Relaxed structures: Li2ThBr6

In Li2ThBr6, every Li atom was replaced by Na, Cu or Ag. Each began in the structure of Li2ThBr6, and the atoms and the lattice relaxed within its symmetry.

Li2ThBr6 (P-31m), relaxed in optB88-vdW (VASP):
{"group": "P-31m", "cell": {"a": 6.952, "c": 6.337}, "sites": [["Br", "6k", 0, 0.343, 0.2483], ["Li", "2c", "1/3", "2/3", 0], ["Th", "1a", 0, 0, 0]]}

Li2ThBr6 (P-31m), relaxed in BEEF-vdW (VASP):
{"group": "P-31m", "cell": {"a": 7.071, "c": 6.678}, "sites": [["Br", "6k", 0, 0.3397, 0.2342], ["Li", "2c", "1/3", "2/3", 0], ["Th", "1a", 0, 0, 0]]}

Li2ThBr6 (P-31m), relaxed in HSE06+D3(BJ) (our DFT code):
{"group": "P-31m", "cell": {"a": 6.825, "c": 6.219}, "sites": [["Br", "6k", 0, 0.3457, 0.2495], ["Li", "2c", "1/3", "2/3", 0], ["Th", "1a", 0, 0, 0]]}

Na2ThBr6 (P-31m), relaxed in rVV10 (our DFT code):
{"group": "P-31m", "cell": {"a": 7.351, "c": 6.304}, "sites": [["Br", "6k", 0, 0.3239, 0.2572], ["Na", "2c", "1/3", "2/3", 0], ["Th", "1a", 0, 0, 0]]}

Na2ThBr6 (P-31m), relaxed in optB88-vdW (VASP):
{"group": "P-31m", "cell": {"a": 7.349, "c": 6.352}, "sites": [["Br", "6k", 0, 0.3223, 0.2536], ["Na", "2c", "1/3", "2/3", 0], ["Th", "1a", 0, 0, 0]]}

Na2ThBr6 (P-31m), relaxed in BEEF-vdW (VASP):
{"group": "P-31m", "cell": {"a": 7.513, "c": 6.709}, "sites": [["Br", "6k", 0, 0.3175, 0.2391], ["Na", "2c", "1/3", "2/3", 0], ["Th", "1a", 0, 0, 0]]}

Na2ThBr6 (P-31m), relaxed in HSE06+D3(BJ) (our DFT code):
{"group": "P-31m", "cell": {"a": 7.251, "c": 6.212}, "sites": [["Br", "6k", 0, 0.3236, 0.256], ["Na", "2c", "1/3", "2/3", 0], ["Th", "1a", 0, 0, 0]]}

Cu2ThBr6 (P-31m), unstable to distortion according to a learned potential, relaxed in rVV10 (our DFT code):
{"group": "P-31m", "cell": {"a": 6.76, "c": 6.401}, "sites": [["Br", "6k", 0, 0.3511, 0.255], ["Cu", "2c", "1/3", "2/3", 0], ["Th", "1a", 0, 0, 0]]}

Cu2ThBr6 (P-31m), unstable to distortion according to a learned potential, relaxed in optB88-vdW (VASP):
{"group": "P-31m", "cell": {"a": 6.719, "c": 6.443}, "sites": [["Br", "6k", 0, 0.3511, 0.2519], ["Cu", "2c", "1/3", "2/3", 0], ["Th", "1a", 0, 0, 0]]}

Cu2ThBr6 (P-31m), unstable to distortion according to a learned potential, relaxed in BEEF-vdW (VASP):
{"group": "P-31m", "cell": {"a": 6.879, "c": 6.79}, "sites": [["Br", "6k", 0, 0.3453, 0.2383], ["Cu", "2c", "1/3", "2/3", 0], ["Th", "1a", 0, 0, 0]]}

Cu2ThBr6 (P-31m), unstable to distortion according to a learned potential, relaxed in HSE06+D3(BJ) (our DFT code):
{"group": "P-31m", "cell": {"a": 6.644, "c": 6.289}, "sites": [["Br", "6k", 0, 0.3504, 0.2545], ["Cu", "2c", "1/3", "2/3", 0], ["Th", "1a", 0, 0, 0]]}

Ag2ThBr6 (P-31m), relaxed in rVV10 (our DFT code):
{"group": "P-31m", "cell": {"a": 7.044, "c": 6.453}, "sites": [["Ag", "2c", "1/3", "2/3", 0], ["Br", "6k", 0, 0.33, 0.2656], ["Th", "1a", 0, 0, 0]]}

Ag2ThBr6 (P-31m), relaxed in optB88-vdW (VASP):
{"group": "P-31m", "cell": {"a": 7.002, "c": 6.51}, "sites": [["Ag", "2c", "1/3", "2/3", 0], ["Br", "6k", 0, 0.33, 0.2618], ["Th", "1a", 0, 0, 0]]}

Ag2ThBr6 (P-31m), relaxed in BEEF-vdW (VASP):
{"group": "P-31m", "cell": {"a": 7.249, "c": 6.816}, "sites": [["Ag", "2c", "1/3", "2/3", 0], ["Br", "6k", 0, 0.323, 0.2463], ["Th", "1a", 0, 0, 0]]}

Ag2ThBr6 (P-31m), relaxed in HSE06+D3(BJ) (our DFT code):
{"group": "P-31m", "cell": {"a": 6.937, "c": 6.352}, "sites": [["Ag", "2c", "1/3", "2/3", 0], ["Br", "6k", 0, 0.33, 0.2637], ["Th", "1a", 0, 0, 0]]}
